Relaxed surfaces of PtV2O6 (P-1)

Miller indices refer to the conventional cell with roughly a = 5.2 Å, b = 3.6 Å, c = 6.6 Å, alpha = 93.0°, beta = 108.1°, gamma = 113.6°. A slab's termination, or an adsorbate's site, needn't be the most stable one. Unless it was free, the lattice is the bulk crystal's, which may come from another functional.

A (1-10) slab with CO added as an adsorbate (1 C, 37 O, 6 Pt and 12 V atoms), relaxed in r2SCAN with the first 18 atoms held:
56
Lattice="2.737 6.2537 0 -7.1619 6.2537 0 0 0 23.5993" pbc="T T F"
O -5.819 9.067 6.069
O -0.874 9.068 6.069
O -3.975 5.443 6.391
O 0.974 5.439 6.396
V 0.233 4.019 6.837
V -1.979 10.278 6.835
O -1.048 1.759 6.997
O -1.474 4.406 6.969
Pt -2.326 6.246 7.018
Pt 2.623 6.248 7.016
O -3.262 8.009 6.998
O -3.685 10.662 6.967
V -4.838 8.513 7.475
V 0.111 8.516 7.475
O -5.668 7.094 7.718
O -0.717 7.096 7.716
O -4.046 3.612 8.367
O 0.901 3.609 8.37
O -2.103 2.632 9.391
O -4.315 8.902 9.359
O -2.663 5.262 9.994
O 2.268 5.258 10.024
V 1.435 3.847 10.231
V -3.495 3.852 10.227
O 0.331 1.643 10.441
O -1.873 7.886 10.385
Pt -5.973 6.092 10.55
Pt -1.014 6.092 10.556
O -0.164 4.293 10.712
O -2.375 10.544 10.684
V -3.478 8.332 10.841
V -1.277 2.087 10.914
O -4.31 6.921 11.064
O 0.631 6.927 11.131
O -2.69 3.293 11.723
O -4.886 9.521 11.719
O -2.925 8.562 12.709
O -0.76 2.364 12.793
O -1.33 5.099 13.392
O -3.56 11.295 13.359
V -2.152 3.666 13.641
V -4.386 9.878 13.6
O -5.523 7.705 13.933
Pt -4.673 5.884 14.013
O -3.77 4.109 14.101
O 1.199 4.114 14.132
Pt 0.29 5.907 14.11
O -0.585 7.723 14.152
V -2.28 8.133 14.238
V -0.012 1.908 14.328
O -3.04 6.711 14.645
O 1.945 6.743 14.691
O -1.286 3.121 15.047
O -3.445 9.313 15.019
C 0.837 2.3 16.409
O -5.93 8.841 17.418

A (1-10) slab with H2O added as an adsorbate (2 H, 37 O, 6 Pt and 12 V atoms), relaxed in r2SCAN with the first 18 atoms held:
57
Lattice="2.737 6.2537 0 -7.1619 6.2537 0 0 0 23.5993" pbc="T T F"
O -5.819 9.067 6.069
O -0.874 9.068 6.069
O -3.975 5.443 6.391
O 0.974 5.439 6.396
V 0.233 4.019 6.837
V -1.979 10.278 6.835
O -1.048 1.759 6.997
O -1.474 4.406 6.969
Pt -2.326 6.246 7.018
Pt 2.623 6.248 7.016
O -3.262 8.009 6.998
O -3.685 10.662 6.967
V -4.838 8.513 7.475
V 0.111 8.516 7.475
O -5.668 7.094 7.718
O -0.717 7.096 7.716
O -4.046 3.612 8.367
O 0.901 3.609 8.37
O -4.315 8.912 9.342
O -2.116 2.627 9.435
O -2.646 5.278 9.966
O 2.257 5.276 10.021
V -3.48 3.869 10.188
V 1.424 3.862 10.22
O -1.867 7.892 10.375
O 0.318 1.654 10.507
Pt -5.977 6.102 10.544
Pt -1.006 6.105 10.569
O -2.371 10.554 10.64
O -0.163 4.305 10.734
V -3.473 8.339 10.818
V -1.273 2.094 11.031
O -4.303 6.928 11.039
O 0.621 6.937 11.205
O -2.707 3.347 11.73
O -4.885 9.522 11.692
O -2.912 8.579 12.678
O -0.859 2.4 12.903
O -3.589 11.303 13.302
O -1.367 5.077 13.504
V -4.436 9.9 13.549
V -2.223 3.667 13.564
O -5.57 7.679 13.788
Pt -4.701 5.886 13.945
O -3.834 4.099 14.052
O 1.174 4.161 14.073
Pt 0.268 5.946 14.117
O -0.602 7.771 14.177
V -2.316 8.162 14.22
V 0.074 1.843 14.515
O -3.075 6.729 14.589
O 1.918 6.72 14.786
O -3.53 9.305 14.988
O -1.39 3.127 15.183
H -0.996 3.796 15.758
O 0.753 2.236 16.143
H -5.471 8.726 16.142

A (1-10) slab with H2O added as an adsorbate (2 H, 37 O, 6 Pt and 12 V atoms), relaxed in r2SCAN with the first 18 atoms held:
57
Lattice="2.737 6.2537 0 -7.1619 6.2537 0 0 0 23.5993" pbc="T T F"
O -5.819 9.067 6.069
O -0.874 9.068 6.069
O -3.975 5.443 6.391
O 0.974 5.439 6.396
V 0.233 4.019 6.837
V -1.979 10.278 6.835
O -1.048 1.759 6.997
O -1.474 4.406 6.969
Pt -2.326 6.246 7.018
Pt 2.623 6.248 7.016
O -3.262 8.009 6.998
O -3.685 10.662 6.967
V -4.838 8.513 7.475
V 0.111 8.516 7.475
O -5.668 7.094 7.718
O -0.717 7.096 7.716
O -4.046 3.612 8.367
O 0.901 3.609 8.37
O -2.105 2.632 9.401
O -4.313 8.902 9.352
O -2.661 5.265 9.992
O 2.264 5.264 10.02
V -3.493 3.855 10.231
V 1.429 3.853 10.218
O -1.872 7.887 10.386
O 0.325 1.65 10.455
Pt -5.976 6.097 10.548
Pt -1.014 6.095 10.563
O -0.163 4.297 10.717
O -2.378 10.548 10.675
V -3.478 8.334 10.836
V -1.282 2.092 10.934
O -4.31 6.924 11.06
O 0.629 6.93 11.145
O -2.699 3.303 11.733
O -4.882 9.519 11.702
O -2.92 8.572 12.71
O -0.787 2.369 12.819
O -3.552 11.292 13.338
O -1.357 5.104 13.408
V -4.414 9.896 13.558
V -2.156 3.661 13.669
O -5.551 7.69 13.878
Pt -4.677 5.882 14.002
O -3.787 4.098 14.133
O 1.187 4.158 14.064
Pt 0.265 5.932 14.104
O -0.607 7.745 14.183
V -2.304 8.159 14.25
V -0.012 1.895 14.351
O -3.056 6.73 14.644
O 1.929 6.742 14.713
O -3.542 9.302 15.028
O -1.272 3.133 15.072
H -5.299 8.804 16.067
O 0.922 2.345 16.223
H 0.503 3.152 16.549

A (1-10) slab (36 O, 6 Pt and 12 V atoms), relaxed in r2SCAN with the first 18 atoms held:
54
Lattice="2.737 6.2537 0 -7.1619 6.2537 0 0 0 23.5993" pbc="T T F"
O -5.819 9.067 6.069
O -0.874 9.068 6.069
O -3.975 5.443 6.391
O 0.974 5.439 6.396
V 0.233 4.019 6.837
V -1.979 10.278 6.835
O -1.048 1.759 6.997
O -1.474 4.406 6.969
Pt -2.326 6.246 7.018
Pt 2.623 6.248 7.016
O -3.262 8.009 6.998
O -3.685 10.662 6.967
V -4.838 8.513 7.475
V 0.111 8.516 7.475
O -5.668 7.094 7.718
O -0.717 7.096 7.716
O -4.046 3.612 8.367
O 0.901 3.609 8.37
O -2.102 2.64 9.372
O -4.314 8.894 9.37
O -2.671 5.251 10.016
O 2.278 5.251 10.015
V -3.502 3.84 10.234
V 1.447 3.84 10.235
O 0.34 1.631 10.4
O -1.872 7.885 10.398
Pt -5.966 6.084 10.549
Pt -1.016 6.084 10.55
O -0.16 4.284 10.702
O -2.373 10.537 10.7
V -1.268 2.074 10.866
V -3.48 8.327 10.864
O -4.31 6.917 11.084
O 0.639 6.917 11.087
O -2.669 3.274 11.73
O -4.88 9.528 11.729
O -0.722 2.306 12.731
O -2.935 8.558 12.729
O -1.314 5.071 13.384
O -3.529 11.329 13.381
V -2.146 3.653 13.623
V -4.358 9.909 13.622
O -3.722 4.158 14.101
O 1.229 4.158 14.104
Pt -4.656 5.923 14.08
Pt 0.294 5.923 14.082
O -5.507 7.764 14.13
O -0.558 7.764 14.13
V -0.052 1.896 14.263
V -2.266 8.148 14.262
O -3.006 6.727 14.703
O 1.943 6.73 14.703
O -1.161 3.101 15.03
O -3.372 9.355 15.029
